Relaxed surfaces of TiTa5C4 (C2/m)

Miller indices refer to the conventional cell with roughly a = 13.6 Å, b = 3.1 Å, c = 6.2 Å, beta = 103.7°. A slab's termination, or an adsorbate's site, needn't be the most stable one. Unless it was free, the lattice is the bulk crystal's, which may come from another functional.

A (11-2) slab (20 C, 25 Ta and 5 Ti atoms), relaxed in r2SCAN:
50
Lattice="6.9671 0 0 2.7937 8.2917 0 0 0 23.7274" pbc="T T F"
C 7.645 2.156 7.337
C 2.11 6.217 7.339
C 4.872 0.754 7.369
C 4.884 7.625 7.362
Ti 6.957 0.01 7.543
Ta 2.715 1.321 7.575
Ta 5.623 2.711 7.575
Ta 8.377 4.205 7.634
Ta 4.173 5.669 7.648
Ta 7.028 6.999 7.624
C 0.019 0.025 9.656
Ta 4.879 0.681 9.651
C 2.746 1.398 9.669
Ti 7.645 2.067 9.724
C 5.584 2.761 9.672
Ta 3.44 3.434 9.719
C 8.32 4.16 9.695
Ta 6.256 4.812 9.709
Ta 9.066 6.254 9.707
Ta 4.856 7.62 9.657
Ta 2.769 1.398 11.812
Ta 5.585 2.792 11.81
Ta 6.945 0.012 11.864
C 0.713 2.088 11.851
C 3.446 3.458 11.868
Ti 8.342 4.157 11.864
C 6.27 4.856 11.859
Ta 4.131 5.522 11.917
C 9.004 6.227 11.876
Ta 6.948 6.917 11.916
Ta 7.618 2.061 14.02
Ta 3.46 3.503 14.019
C 8.364 4.155 14.032
Ta 6.277 4.881 14.008
Ti 9.039 6.248 14.004
Ta 4.861 0.695 14.07
C 4.133 5.554 14.055
C 6.971 6.916 14.058
Ta 4.837 7.634 14.076
C 9.697 8.29 14.071
Ta 2.689 1.316 16.104
Ta 5.544 2.646 16.079
Ta 8.307 4.109 16.093
Ti 6.933 0.013 16.184
Ta 4.093 5.603 16.153
Ta 7.002 6.994 16.152
C 4.833 0.689 16.365
C 7.606 2.098 16.388
C 9.039 6.159 16.39
C 4.845 7.561 16.358

A (100) slab (8 C, 10 Ta and 2 Ti atoms), relaxed in r2SCAN:
20
Lattice="3.0948 0 0 0 6.1842 0 0 0 25.8801" pbc="T T F"
C 0 2.994 7.34
Ta 1.547 1.505 7.546
Ta 1.547 4.481 7.565
C 1.547 1.466 9.613
Ti 0 2.982 9.693
C 1.547 4.502 9.652
Ta 0 6.081 9.686
Ta 1.547 1.478 11.817
C 0 2.98 11.836
Ta 1.547 4.49 11.825
C 1.547 1.396 14.044
Ta 0 2.897 14.063
Ta 0 6.07 14.055
Ti 1.547 1.394 16.187
Ta 1.547 4.479 16.194
C 0 6.058 16.228
C 0 2.909 16.267
Ta 0 2.87 18.334
Ta 0 6.078 18.315
C 1.547 1.381 18.54

A (11-1) slab (32 C, 40 Ta and 8 Ti atoms), relaxed in r2SCAN:
80
Lattice="6.9671 0 0 -2.7545 13.1736 0 0 0 25.9142" pbc="T T F"
Ta 3.588 10.665 7.688
C 2.184 5.981 8.095
C 4.235 12.477 8.091
Ta 4.148 5.297 8.203
Ta -0.652 11.798 8.293
C 2.781 0.58 8.541
C 4.925 7.147 8.52
Ta 0.137 6.475 8.565
Ta 2.124 13.083 8.619
Ti 0.701 1.164 8.938
Ti 2.806 7.769 8.912
C 5.576 1.875 8.995
C 0.731 8.447 8.973
Ta 3.408 2.401 9.35
Ta -1.382 8.996 9.275
C 1.354 3.122 9.462
C 3.486 9.747 9.487
Ta -0.646 3.674 9.732
Ta 1.409 10.306 9.723
Ta 2.103 5.088 10.109
Ta 4.221 11.737 10.301
Ta 4.87 6.448 10.715
Ta -0.001 13.034 10.741
C 0.697 0.517 10.931
C 2.816 7.099 10.869
Ta 5.559 1.134 11.148
Ta 0.722 7.729 11.122
C -1.41 8.404 11.346
C 3.436 1.825 11.379
Ti 1.367 2.441 11.624
Ti 3.487 9.055 11.577
C 6.272 3.111 11.798
C 1.408 9.704 11.793
Ta 4.132 3.739 12.066
Ta -0.726 10.308 12.066
C 2.042 4.41 12.25
C 4.143 10.991 12.293
Ta -0.001 5.031 12.489
Ta 2.084 11.621 12.525
Ta 2.77 6.382 12.912
Ta -2.088 12.963 13.002
Ta 3.438 1.141 13.425
Ta -1.402 7.724 13.389
C 3.507 8.354 13.621
C 1.395 1.761 13.664
Ta 6.272 2.432 13.848
Ta 1.408 9.037 13.848
C 4.132 3.061 14.116
C -0.726 9.641 14.122
Ti 2.07 3.73 14.291
Ti 4.163 10.291 14.337
C 0.001 4.347 14.535
C 2.093 10.941 14.569
Ta 4.845 5.038 14.766
Ta -0.039 11.616 14.792
C 2.74 5.654 14.983
C -2.133 12.246 15.045
Ta 0.683 6.311 15.173
Ta 2.779 12.897 15.199
Ta 3.428 7.609 15.613
Ta 1.334 1.083 15.805
Ta 4.082 2.497 16.183
Ta -0.726 9.039 16.191
C 4.163 9.598 16.427
C 2.083 3.05 16.452
Ta 0.029 3.77 16.564
Ta 2.065 10.35 16.639
C 4.828 4.296 16.919
C -0.049 10.898 16.941
Ti 2.736 5.008 16.976
Ti -2.123 11.576 17.002
Ta 5.525 6.262 17.296
Ta 0.545 12.871 17.349
C 0.656 5.591 17.373
C 2.725 12.198 17.394
Ta 1.335 7.548 17.621
Ta 6.256 0.875 17.711
C 1.253 0.191 17.819
C 3.415 6.868 17.823
Ta 4.062 8.68 18.226

A (112) slab (20 C, 25 Ta and 5 Ti atoms), relaxed in r2SCAN:
50
Lattice="6.9671 0 0 0.0442 8.7496 0 0 0 24.629" pbc="T T F"
C 4.384 2.228 7.442
Ta 4.389 4.276 7.579
Ta 4.298 0.135 7.712
C 6.369 0.002 8.074
C 6.355 4.423 8.055
Ti 6.345 2.178 8.282
Ta 6.325 6.611 8.346
C 1.401 2.197 8.805
Ta 1.383 0.103 8.937
Ta 1.359 4.275 8.921
Ta 3.512 2.186 9.435
C 3.529 4.412 9.473
Ta 3.519 6.603 9.536
C 5.568 6.57 10.249
Ta 5.564 0.057 10.284
C 5.642 2.222 10.264
Ti 5.578 4.355 10.292
C 0.711 4.382 10.918
Ta 0.717 2.205 10.962
Ta 0.694 6.528 10.972
Ta 2.863 4.438 11.535
C 2.84 6.595 11.59
Ta 2.759 0 11.665
C 4.835 0 12.322
Ta 4.883 2.204 12.314
C 4.931 4.407 12.307
Ti 4.905 6.579 12.314
Ta 0.039 4.408 12.964
C 6.97 6.562 13.039
Ta 6.947 8.719 13.094
C 2.088 0.026 13.711
Ta 2.081 2.203 13.667
Ta 2.149 6.629 13.657
Ti 4.187 0.052 14.337
Ta 4.202 4.351 14.345
C 4.123 2.186 14.365
C 4.242 6.587 14.38
Ta 6.29 6.554 15.093
Ta 6.253 2.221 15.194
C 6.281 8.745 15.155
Ta 1.44 0.132 15.708
Ta 1.416 4.304 15.692
C 1.397 2.211 15.824
Ti 3.421 2.229 16.347
Ta 3.485 6.546 16.283
C 3.397 4.406 16.555
C 3.455 8.734 16.574
Ta 5.468 4.273 16.917
Ta 5.377 0.131 17.05
C 5.381 2.179 17.187

A (001) slab (24 C, 30 Ta and 6 Ti atoms), relaxed in r2SCAN:
60
Lattice="6.1897 0 0 1.5474 6.7931 0 0 0 32.9316" pbc="T T F"
Ta 6.179 0.728 7.642
Ta 1.499 3.152 8.525
Ta 4.678 3.179 8.544
C 1.542 1.088 8.893
C 4.642 1.095 8.888
Ta 3.081 5.797 9.519
Ta 6.199 5.796 9.529
C 3.083 3.569 9.901
C 6.194 3.578 9.936
Ti 3.09 1.428 10.389
Ti 6.186 1.459 10.554
C 1.55 6.108 10.968
C 4.636 6.115 10.963
Ta 1.556 3.903 11.413
Ta 4.627 3.901 11.408
C 1.546 1.77 11.954
C 4.639 1.771 11.955
Ta 3.103 6.47 12.423
Ta 6.179 6.472 12.425
Ta 3.095 2.187 13.448
Ta 6.189 2.192 13.484
Ta 1.546 4.687 14.501
Ta 4.644 4.69 14.505
C 1.549 2.585 14.967
C 4.64 2.585 14.967
Ta 1.547 0.446 15.513
Ta 4.642 0.444 15.508
C 3.095 5.037 15.96
C 6.19 5.035 15.966
Ti 3.096 2.91 16.461
Ti 6.188 2.911 16.47
C 3.094 0.786 16.965
C 6.19 0.784 16.971
Ta 1.548 5.375 17.419
Ta 4.643 5.377 17.424
C 1.546 3.236 17.964
C 4.645 3.236 17.964
Ta 1.549 1.134 18.43
Ta 4.641 1.132 18.427
Ta 3.095 3.629 19.447
Ta 6.19 3.634 19.483
Ta 1.539 6.144 20.509
Ta 4.653 6.142 20.507
C 1.549 4.052 20.978
C 4.646 4.05 20.977
Ta 1.539 1.918 21.519
Ta 4.657 1.92 21.524
C 3.092 6.506 21.964
C 6.196 6.499 21.968
Ti 3.098 4.362 22.378
Ti 6.195 4.393 22.543
C 3.091 2.243 22.995
C 6.201 2.252 23.03
Ta 0.014 0.024 23.413
Ta 3.086 0.025 23.402
C 1.553 4.734 24.039
C 4.642 4.726 24.043
Ta 4.607 2.642 24.388
Ta 1.595 2.669 24.406
Ta 3.106 5.093 25.29

A (312) slab (24 C, 30 Ta and 6 Ti atoms), relaxed in r2SCAN:
60
Lattice="8.2278 0 0 -2.2908 8.4445 0 0 0 26.451" pbc="T T F"
C 2.985 3.104 7.597
Ta 2.552 5.121 7.671
Ta 3.545 1.083 7.885
C 5.427 1.508 8.612
C 4.263 5.724 8.571
Ti 4.764 3.567 8.8
Ta 3.557 7.815 8.801
C 1.284 4.914 9.24
Ta 1.882 2.857 9.425
Ta 0.857 6.985 9.364
C 6.519 4.085 9.829
Ta 7.052 2.068 9.919
Ta 5.882 6.061 9.921
Ta 4.175 1.199 10.577
C 3.623 3.314 10.568
Ti 3.038 5.354 10.62
C 2.452 7.462 10.55
Ta 0.092 4.611 10.999
C -0.505 6.734 10.997
Ta 1.207 0.383 11.066
Ta 5.358 3.772 11.736
C 4.786 5.865 11.711
Ta 4.173 7.93 11.741
C 2.918 0.818 12.316
C 1.862 5.091 12.342
Ti 1.249 7.173 12.341
Ta 2.395 2.964 12.385
C 0.045 0.066 12.875
Ta 7.63 2.118 12.909
Ta -1.636 6.456 12.856
Ta 3.628 5.591 13.542
Ta 4.667 1.253 13.595
C 2.986 7.643 13.576
Ti 1.782 0.535 14.11
C 1.168 2.618 14.109
Ta 0.636 4.745 14.066
C 0.113 6.891 14.135
C 6.473 1.843 14.74
Ta 5.901 3.937 14.715
Ta 4.794 8.224 14.71
Ta 1.824 7.325 15.385
C 3.536 0.975 15.454
Ta 2.938 3.098 15.452
Ti -0.008 2.354 15.831
C 0.579 0.246 15.901
C -0.592 4.394 15.883
Ta -1.144 6.509 15.874
Ta 5.377 1.648 16.53
Ta 4.206 5.641 16.532
C 4.74 3.623 16.622
Ta 1.149 4.852 17.026
Ta 2.174 0.724 17.087
C 1.747 2.794 17.211
Ti 6.495 4.142 17.651
Ta 5.411 8.338 17.65
C 5.831 6.201 17.839
C 6.996 1.985 17.88
Ta -0.514 6.626 18.566
Ta 0.479 2.587 18.78
C 0.045 4.605 18.854

A (31-2) slab (20 C, 25 Ta and 5 Ti atoms), relaxed in r2SCAN:
50
Lattice="8.1862 0 0 3.5519 7.4216 0 0 0 24.648" pbc="T T F"
C 5.76 6.262 7.47
Ta 1.106 0.55 7.597
Ta 6.923 4.555 7.712
C 5.246 3.323 8.039
C 11.072 7.049 8.055
Ta 6.442 1.554 8.324
Ti 4.097 5.185 8.272
C 2.341 4.108 8.765
Ta 9.476 5.925 8.919
Ta 3.558 2.389 8.955
C 1.766 1.11 9.492
Ta 6.476 6.672 9.473
Ta 8.828 2.949 9.568
C 4.711 5.604 10.239
C 7.017 1.838 10.271
Ta 5.877 3.767 10.264
Ti 3.587 7.415 10.307
Ta 5.283 0.721 10.936
C 9.987 6.314 10.932
Ta 2.965 4.454 10.952
Ta 2.309 1.487 11.569
C 9.357 3.313 11.635
Ta 8.227 5.149 11.692
C 0.589 0.391 12.299
Ti 7.601 2.216 12.324
C 6.428 4.04 12.349
Ta 5.284 5.927 12.324
C 5.846 1.118 13.013
Ta 10.527 6.705 12.956
Ta 4.708 2.944 13.079
Ta 9.92 3.71 13.712
C 8.768 5.539 13.716
Ta 7.603 7.399 13.696
Ti 6.981 4.438 14.341
Ta 1.139 0.665 14.384
C 8.185 2.594 14.377
C 5.857 6.249 14.409
Ta 6.374 1.483 15.08
C 5.25 3.322 15.156
Ta 4.092 5.181 15.175
Ta 3.458 2.043 15.693
Ta 9.278 5.929 15.729
C 4.676 0.323 15.883
Ta 8.76 2.878 16.324
Ti 6.471 6.668 16.376
C 1.77 1.108 16.609
C 7.682 4.805 16.593
Ta 3.645 7.298 16.936
Ta 5.91 3.881 17.051
C 4.808 5.591 17.178

A (20-1) slab (24 C, 30 Ta and 6 Ti atoms), relaxed in r2SCAN:
60
Lattice="6.1897 0 0 1.5474 8.0386 0 0 0 30.1378" pbc="T T F"
Ta 3.064 4.13 7.584
Ta 6.22 4.131 7.577
Ta 1.548 6.565 7.743
C 1.548 2.96 8.486
C 4.641 3.001 8.496
C 3.103 5.759 8.815
C 6.183 5.757 8.812
Ta 3.106 2.038 9.711
Ta 6.176 2.03 9.679
Ti 4.645 4.74 9.983
Ti 1.545 4.643 10.082
Ta 3.089 7.38 10.19
Ta 6.198 7.375 10.19
C 3.098 3.647 11.148
C 6.186 3.637 11.14
C 1.549 6.354 11.332
C 4.642 6.361 11.33
Ta 1.546 2.64 12.384
Ta 4.642 2.656 12.354
Ta 3.099 5.405 12.511
Ta 6.187 5.402 12.516
Ta 3.095 0.024 12.7
Ta 6.191 0.016 12.697
C 3.096 1.892 13.773
C 6.188 1.887 13.772
C 3.098 7.194 13.903
C 6.188 7.197 13.902
Ta 3.096 3.633 14.99
Ta 6.187 3.628 14.983
Ti 1.548 0.982 15.072
Ti 4.642 0.984 15.066
Ta 4.642 6.371 15.148
Ta 1.55 6.377 15.155
C 1.549 2.807 16.236
C 4.639 2.81 16.235
C 3.094 0.074 16.365
C 6.192 0.078 16.366
Ta 3.095 1.942 17.438
Ta 6.188 1.95 17.441
Ta 1.55 4.603 17.621
Ta 4.638 4.6 17.627
Ta 3.095 7.349 17.784
Ta 6.191 7.365 17.754
C 3.095 3.644 18.807
C 6.188 3.65 18.806
C 1.551 6.368 18.998
C 4.639 6.358 18.99
Ta 1.54 2.629 19.948
Ta 4.648 2.624 19.948
Ti 6.192 5.362 20.056
Ti 3.092 5.264 20.155
Ta 4.631 7.966 20.427
Ta 1.561 7.974 20.459
C 1.555 4.248 21.326
C 4.634 4.246 21.323
C 3.097 7.003 21.642
C 6.189 7.045 21.651
Ta 6.189 3.44 22.395
Ta 1.517 5.874 22.56
Ta 4.673 5.874 22.554

A (51-2) slab (24 C, 30 Ta and 6 Ti atoms), relaxed in r2SCAN:
60
Lattice="8.1862 0 0 -2.2942 8.4436 0 0 0 26.5086" pbc="T T F"
C 6.492 4.078 7.593
Ta 5.82 6.043 7.7
Ta 7.039 2.051 7.856
C 5.211 1.469 8.563
C 4.015 5.669 8.605
Ti 4.728 3.592 8.793
Ta 3.595 7.843 8.804
C -1.105 6.503 9.244
Ta 0.46 0.031 9.394
Ta -0.614 4.441 9.408
C 2.93 3.12 9.83
Ta 3.593 1.134 9.898
Ta 2.452 5.151 9.935
C 5.857 3.935 10.548
Ta 6.437 1.832 10.558
Ti 5.287 5.971 10.618
C 4.694 8.082 10.581
C 1.753 0.485 11.042
Ta 0.015 6.85 11.034
Ta 1.2 2.557 11.107
Ta 4.113 3.406 11.73
C 3.54 5.518 11.734
Ta 2.961 7.616 11.748
C -1.698 6.347 12.321
Ti 8.183 0.004 12.365
C 7.599 2.094 12.38
Ta -1.144 4.222 12.392
Ta 2.884 0.837 12.892
C 2.317 2.906 12.935
Ta 1.799 4.987 12.989
Ta 4.678 5.884 13.52
Ta 5.888 1.591 13.617
C 4.16 7.965 13.573
C 1.173 0.334 14.129
Ti 0.588 2.424 14.144
Ta -0.565 6.649 14.116
C -0.011 4.524 14.188
Ta 3.516 3.256 14.76
C 2.937 5.353 14.775
Ta 2.364 7.465 14.778
Ta 5.277 8.315 15.402
C 7.018 1.943 15.466
Ta 6.462 4.021 15.474
C 1.783 2.79 15.928
Ti 1.19 4.9 15.89
Ta 2.334 0.596 15.95
C 0.62 6.936 15.96
Ta 5.178 1.294 16.61
Ta 4.025 5.721 16.574
C 3.547 7.751 16.679
Ta 0.125 2.397 17.115
Ta -1.095 6.431 17.1
C -0.604 4.369 17.265
Ta 2.882 3.028 17.704
Ti 1.749 7.279 17.716
C 3.56 0.959 17.946
C 2.462 5.202 17.904
Ta 1.732 0.376 18.652
Ta 0.657 4.828 18.809
C -0.015 6.793 18.916

A (201) slab (24 C, 30 Ta and 6 Ti atoms), relaxed in r2SCAN:
60
Lattice="6.1897 0 0 1.5474 10.206 0 0 0 26.9018" pbc="T T F"
Ti 6.191 0.156 7.627
Ta 3.103 7.602 8.288
Ta 6.184 7.604 8.288
C 1.448 1.21 8.421
C 4.743 1.209 8.412
Ta 1.55 4.975 8.916
Ta 4.638 4.981 8.906
C 1.549 8.814 9.064
C 4.643 8.759 9.06
Ta 3.098 2.284 9.268
Ta 6.189 2.429 9.405
C 3.097 6.137 9.827
C 6.189 6.137 9.823
Ta 3.154 9.968 10.014
Ta 6.134 9.97 10.012
C 1.571 3.546 10.437
C 4.618 3.548 10.431
Ta 1.549 7.319 10.812
Ta 4.643 7.281 10.834
Ti 3.092 4.699 11.462
Ti 6.194 4.725 11.483
Ta 1.551 2.174 12.129
Ta 4.638 2.168 12.123
C 4.644 5.847 12.489
C 1.546 5.853 12.483
Ta 1.547 9.711 12.798
Ta 4.643 9.707 12.804
C 3.096 3.294 13.126
C 6.189 3.291 13.127
Ta 3.088 7.069 13.445
Ta 6.196 7.079 13.457
C 4.641 0.647 13.776
C 1.548 0.651 13.775
Ta 1.548 4.437 14.104
Ta 4.641 4.44 14.098
C 1.549 8.294 14.419
C 4.64 8.3 14.413
Ta 3.099 1.774 14.778
Ta 6.186 1.768 14.772
Ti 3.091 9.422 15.419
Ti 6.193 9.448 15.439
Ta 1.546 6.829 16.09
Ta 4.641 6.867 16.068
C 3.12 0.393 16.471
C 6.166 0.396 16.465
Ta 3.15 4.177 16.89
Ta 6.131 4.18 16.888
C 3.095 8.011 17.079
C 6.188 8.01 17.075
Ta 1.548 1.513 17.497
Ta 4.639 1.658 17.634
C 1.546 5.333 17.838
C 4.642 5.389 17.841
Ta 1.545 9.172 17.986
Ta 4.647 9.167 17.996
C 2.994 2.733 18.49
C 6.29 2.732 18.481
Ta 3.101 6.544 18.614
Ta 6.182 6.546 18.614
Ti 1.546 3.786 19.274

A (401) slab (32 C, 40 Ta and 8 Ti atoms), relaxed in r2SCAN:
80
Lattice="6.1897 0 0 1.5474 15.4489 0 0 0 25.4717" pbc="T T F"
Ti 6.189 0.234 7.567
Ta 1.556 5.276 7.691
Ta 4.632 5.275 7.689
C 1.445 1.461 8.089
C 4.742 1.46 8.086
C 3.094 6.687 8.144
C 6.188 6.691 8.127
Ta 3.094 2.703 8.626
Ta 6.188 2.896 8.689
Ta 3.097 13.104 8.852
Ta 6.186 13.106 8.853
Ta 1.548 7.908 8.993
Ta 4.64 7.906 8.994
C 4.641 14.425 9.301
C 1.548 14.485 9.3
C 1.57 4.244 9.445
C 4.618 4.245 9.443
Ta 1.607 0.389 9.955
Ta 4.58 0.39 9.955
Ta 4.643 10.673 10.134
Ti 3.094 5.591 10.2
Ti 6.189 5.61 10.212
Ta 1.546 10.674 10.156
C 3.092 12.059 10.694
C 6.192 12.06 10.695
C 1.546 6.959 10.859
C 4.642 6.962 10.858
Ta 1.547 13.471 11.346
Ta 1.553 3.323 11.406
Ta 4.636 3.319 11.401
Ta 4.642 13.432 11.38
Ta 3.091 8.377 11.557
Ta 6.193 8.382 11.561
C 3.095 4.655 12.115
C 6.189 4.65 12.112
C 1.547 9.816 12.108
C 4.642 9.824 12.089
Ta 3.096 0.902 12.684
Ta 6.19 0.909 12.674
Ti 3.091 11.181 12.736
Ti 6.194 11.183 12.736
Ta 1.547 6.006 12.797
Ta 4.641 6.014 12.788
C 1.548 2.265 13.36
C 4.642 2.26 13.357
C 1.547 12.549 13.364
C 4.643 12.54 13.382
Ta 3.092 13.982 13.91
Ta 6.194 13.987 13.914
Ta 3.101 3.596 14.071
Ta 6.184 3.593 14.066
Ta 1.548 8.893 14.126
Ta 4.643 8.933 14.092
C 1.549 15.405 14.613
C 4.642 15.402 14.613
C 3.093 10.304 14.777
C 6.193 10.305 14.778
Ti 1.548 1.305 15.26
Ti 4.643 1.324 15.272
Ta 1.549 11.69 15.316
Ta 4.642 11.691 15.338
Ta 3.157 6.525 15.516
Ta 6.13 6.526 15.516
C 3.119 2.67 16.028
C 6.167 2.671 16.026
C 1.547 7.879 16.172
C 4.644 7.939 16.171
Ta 1.547 14.456 16.478
Ta 4.645 14.458 16.478
Ta 3.099 9.258 16.619
Ta 6.187 9.26 16.62
Ta 1.549 4.019 16.782
Ta 4.643 4.212 16.846
C 1.549 0.224 17.345
C 4.643 0.228 17.327
C 2.995 5.455 17.386
C 6.292 5.455 17.382
Ta 3.105 1.64 17.783
Ta 6.181 1.64 17.78
Ti 1.549 6.682 17.905
